Relaxed structures: Fm-3m Pt(100) on Pm-3m Ti3AlC(100)

9 cells of Pt(100) on 4 of Ti3AlC(100), with [01-1] along [010]; the film is strained by −0.3% and −0.3% in the plane and +0.5% along its normal. The learned potential PET-MAD placed the film on the substrate, for up to three pairs of terminations. DFT then relaxed up to 6 Å on each side of the interface, with the rest of the substrate held and the rest of the film rigid, and the same atoms of each slab alone.

The interface (Al12C12Pt54Ti36), relaxed in r2SCAN+rVV10:
114
Lattice="8.326 0 0 0 8.326 0 0 0 35.84" pbc="T T F"
C 2.081 2.08 6.788
C 6.244 2.08 6.788
C 2.081 6.243 6.788
C 6.244 6.243 6.788
Ti 0 2.081 7.076
Ti 4.162 2.081 7.076
Ti 2.08 4.161 7.075
Ti 6.243 4.161 7.075
Ti 0 6.244 7.076
Ti 4.162 6.244 7.076
Ti 2.08 8.324 7.075
Ti 6.243 8.324 7.075
Al 4.162 0.001 8.975
Al 8.325 0.001 8.975
Ti 2.08 2.081 9.005
Ti 6.243 2.081 9.005
Al 4.162 4.164 8.975
Al 8.325 4.164 8.975
Ti 2.08 6.244 9.005
Ti 6.243 6.244 9.005
C 2.078 2.08 11.06
Ti 4.159 2.078 11.071
C 6.241 2.08 11.06
Ti 8.322 2.078 11.071
Ti 2.083 4.162 11.072
Ti 6.246 4.162 11.072
C 2.078 6.243 11.06
Ti 4.159 6.241 11.071
C 6.241 6.243 11.06
Ti 8.322 6.241 11.071
Ti 2.083 8.325 11.072
Ti 6.246 8.325 11.072
Ti 2.151 2.149 13.149
Ti 6.173 2.149 13.149
Al 8.325 4.161 13.076
Ti 2.151 6.172 13.15
Ti 6.173 6.172 13.15
Al 4.162 8.324 13.075
Al 4.162 4.161 13.154
Al 8.325 8.324 13.157
Ti 8.325 2.224 15.062
Ti 8.324 6.1 15.063
Ti 2.224 8.324 15.062
Ti 6.1 8.324 15.063
C 2.093 2.092 15.271
Ti 4.162 2.135 15.341
C 6.23 2.092 15.272
Ti 2.135 4.161 15.341
Ti 6.188 4.161 15.342
C 2.093 6.23 15.273
Ti 4.161 6.187 15.343
C 6.23 6.229 15.274
Al -0.001 0 16.454
Al 4.161 0.001 17.202
Al 0 4.161 17.202
Ti 1.722 1.722 17.382
Ti 6.602 1.721 17.383
Ti 1.718 6.604 17.384
Ti 6.606 6.605 17.384
Al 4.157 4.152 17.556
Pt 8.324 8.324 18.888
Pt 2.803 2.802 19.296
Pt 5.518 2.803 19.293
Pt 8.324 2.752 19.253
Pt 2.804 5.516 19.288
Pt 5.516 5.515 19.284
Pt 8.323 5.569 19.252
Pt 2.753 8.322 19.253
Pt 5.57 8.322 19.253
Pt 1.366 1.366 21.259
Pt 4.161 1.385 21.304
Pt 6.954 1.366 21.258
Pt 1.386 4.161 21.303
Pt 6.934 4.161 21.302
Pt 4.161 6.933 21.301
Pt 1.367 6.953 21.258
Pt 6.953 6.953 21.257
Pt 4.161 4.161 21.425
Pt 8.323 2.768 23.248
Pt 8.323 5.551 23.248
Pt 2.769 8.322 23.248
Pt 5.552 8.322 23.248
Pt 8.323 8.322 23.249
Pt 2.756 2.756 23.295
Pt 5.564 2.756 23.295
Pt 2.756 5.564 23.295
Pt 5.564 5.564 23.295
Pt 1.385 1.384 25.22
Pt 4.16 1.384 25.22
Pt 6.936 1.384 25.22
Pt 1.385 4.159 25.22
Pt 4.16 4.159 25.22
Pt 6.936 4.159 25.22
Pt 1.385 6.935 25.22
Pt 4.16 6.935 25.22
Pt 6.936 6.935 25.22
Pt 2.773 2.771 27.189
Pt 5.549 2.771 27.189
Pt 8.324 2.771 27.189
Pt 2.773 5.547 27.189
Pt 5.549 5.547 27.189
Pt 8.324 5.547 27.189
Pt 2.773 8.322 27.189
Pt 5.549 8.322 27.189
Pt 8.324 8.322 27.189
Pt 1.387 1.386 29.11
Pt 4.162 1.386 29.11
Pt 6.937 1.386 29.11
Pt 1.387 4.161 29.11
Pt 4.162 4.161 29.11
Pt 6.937 4.161 29.11
Pt 1.387 6.937 29.11
Pt 4.162 6.937 29.11
Pt 6.937 6.937 29.11

The strained slab of Fm-3m Pt(100) alone (Pt54), relaxed in r2SCAN+rVV10:
54
Lattice="8.326 0 0 0 8.326 0 0 0 23.04" pbc="T T F"
Pt 2.773 2.772 6.654
Pt 5.548 2.772 6.654
Pt 8.323 2.772 6.654
Pt 2.773 5.547 6.654
Pt 5.548 5.547 6.654
Pt 8.323 5.547 6.654
Pt 2.773 8.322 6.654
Pt 5.548 8.322 6.654
Pt 8.323 8.322 6.654
Pt 1.385 1.384 8.589
Pt 4.16 1.384 8.589
Pt 6.936 1.384 8.589
Pt 1.385 4.159 8.589
Pt 4.16 4.159 8.59
Pt 6.936 4.159 8.589
Pt 1.385 6.934 8.589
Pt 4.16 6.935 8.589
Pt 6.936 6.934 8.589
Pt 2.772 2.771 10.547
Pt 5.548 2.771 10.547
Pt 8.323 2.771 10.547
Pt 2.772 5.546 10.547
Pt 5.548 5.546 10.547
Pt 8.323 5.546 10.547
Pt 2.772 8.321 10.547
Pt 5.548 8.321 10.547
Pt 8.323 8.321 10.547
Pt 1.385 1.382 12.501
Pt 4.16 1.382 12.501
Pt 6.935 1.382 12.501
Pt 1.385 4.158 12.501
Pt 4.16 4.158 12.501
Pt 6.935 4.158 12.501
Pt 1.385 6.933 12.501
Pt 4.16 6.933 12.501
Pt 6.935 6.933 12.501
Pt 2.773 2.769 14.471
Pt 5.548 2.769 14.471
Pt 8.324 2.769 14.471
Pt 2.773 5.545 14.471
Pt 5.548 5.545 14.471
Pt 8.324 5.545 14.471
Pt 2.773 8.32 14.471
Pt 5.548 8.32 14.471
Pt 8.324 8.32 14.471
Pt 1.386 1.384 16.391
Pt 4.162 1.384 16.391
Pt 6.937 1.384 16.391
Pt 1.386 4.16 16.391
Pt 4.162 4.16 16.391
Pt 6.937 4.16 16.391
Pt 1.386 6.935 16.391
Pt 4.162 6.935 16.391
Pt 6.937 6.935 16.391

The interface (Al12C12Pt54Ti36), relaxed in r2SCAN+rVV10:
114
Lattice="8.326 0 0 0 8.326 0 0 0 35.84" pbc="T T F"
Al 0.003 0.002 6.833
Al 4.166 0.002 6.833
Ti 2.081 2.083 6.75
Ti 6.244 2.083 6.75
Al 0.003 4.165 6.833
Al 4.166 4.165 6.833
Ti 2.081 6.246 6.75
Ti 6.244 6.246 6.75
Ti 0 2.081 8.773
C 2.082 2.081 8.764
Ti 4.163 2.081 8.773
C 6.245 2.081 8.764
Ti 2.085 4.162 8.775
Ti 6.248 4.162 8.775
Ti 0 6.244 8.773
C 2.082 6.244 8.764
Ti 4.163 6.244 8.773
C 6.245 6.244 8.764
Ti 2.085 8.325 8.775
Ti 6.248 8.325 8.775
Al 0.001 0.003 10.847
Al 4.164 0.003 10.847
Ti 2.085 2.082 10.84
Ti 6.247 2.082 10.84
Al 0.001 4.166 10.847
Al 4.164 4.166 10.847
Ti 2.085 6.245 10.84
Ti 6.247 6.245 10.84
Ti 2.177 0.002 12.874
Ti 6.155 0.002 12.874
Ti 0.003 1.967 12.898
C 2.087 2.084 12.931
C 6.245 2.084 12.931
Ti 4.166 2.168 12.911
C 2.087 6.246 12.931
Ti 4.166 6.162 12.912
C 6.245 6.246 12.931
Ti 0.003 6.363 12.898
Ti 2.017 4.165 12.974
Ti 6.314 4.165 12.974
Al 0.003 4.165 14.84
Al 0.003 0.003 14.915
Al 4.167 0.002 14.941
Ti 2.098 1.999 15.015
Ti 6.235 1.999 15.015
Al 4.167 4.166 15.034
Ti 2.098 6.332 15.015
Ti 6.235 6.332 15.016
Ti 1.714 4.166 16.931
Ti 6.62 4.166 16.933
C 2.059 2.076 17.074
C 6.276 2.076 17.075
C 2.058 6.257 17.074
C 6.277 6.257 17.075
Ti 2.518 0.003 17.292
Ti 5.818 0.003 17.291
Ti 0.005 1.554 17.268
Ti 4.167 2.432 17.311
Ti 4.167 5.9 17.31
Ti 0.005 6.781 17.27
Pt 1.504 2.755 19.02
Pt 6.837 2.755 19.021
Pt 1.505 5.578 19.02
Pt 6.835 5.578 19.021
Pt 4.17 0.006 19.221
Pt 1.308 0.004 19.413
Pt 7.034 0.004 19.41
Pt 4.171 2.826 19.675
Pt 4.171 5.513 19.677
Pt 0.008 4.168 20.904
Pt 2.733 1.369 21.388
Pt 5.609 1.369 21.387
Pt 0.008 1.522 21.363
Pt 2.608 4.169 21.414
Pt 5.734 4.169 21.415
Pt 0.008 6.814 21.364
Pt 2.733 6.969 21.388
Pt 5.609 6.97 21.388
Pt 1.377 0.007 23.327
Pt 6.965 0.007 23.328
Pt 4.171 2.792 23.309
Pt 4.171 5.548 23.309
Pt 4.171 0.007 23.357
Pt 1.375 2.79 23.355
Pt 6.967 2.79 23.355
Pt 1.375 5.549 23.356
Pt 6.966 5.549 23.356
Pt 0.008 1.394 25.294
Pt 2.783 1.394 25.294
Pt 5.558 1.394 25.294
Pt 0.008 4.17 25.294
Pt 2.783 4.17 25.294
Pt 5.558 4.17 25.294
Pt 0.008 6.945 25.294
Pt 2.783 6.945 25.294
Pt 5.558 6.945 25.294
Pt 1.396 0.006 27.263
Pt 4.171 0.006 27.263
Pt 6.947 0.006 27.263
Pt 1.396 2.782 27.263
Pt 4.171 2.782 27.263
Pt 6.947 2.782 27.263
Pt 1.396 5.557 27.263
Pt 4.171 5.557 27.263
Pt 6.947 5.557 27.263
Pt 0.009 1.396 29.184
Pt 2.784 1.396 29.184
Pt 5.56 1.396 29.184
Pt 0.009 4.172 29.184
Pt 2.784 4.172 29.184
Pt 5.56 4.172 29.184
Pt 0.009 6.947 29.184
Pt 2.784 6.947 29.184
Pt 5.56 6.947 29.184
